Relaxed structures from a DFT study of IrF4 (Fdd2)

They can include metastable forms and reference structures, such as a clean host or a free molecule. Learned potentials proposed many of the starting structures, and made any amorphous part.

A crystal (IrF4), relaxed in rev-vdW-DF2:
{"group": "Fdd2", "cell": {"a": 9.393, "b": 9.689, "c": 5.692}, "sites": [["F", "16b", 0.1188, 0.4146, 0.9782], ["F", "16b", 0.1196, 0.4111, 0.4995], ["Ir", "8a", 0, 0, 0.2551]]}

A crystal (IrF4, net moment 2 μB), relaxed in rev-vdW-DF2:
{"group": "Fdd2", "cell": {"a": 9.356, "b": 9.7, "c": 5.706}, "sites": [["F", "16b", 0.1202, 0.4155, 0.9776], ["F", "16b", 0.1208, 0.4129, 0.4997], ["Ir", "8a", 0, 0, 0.256]]}
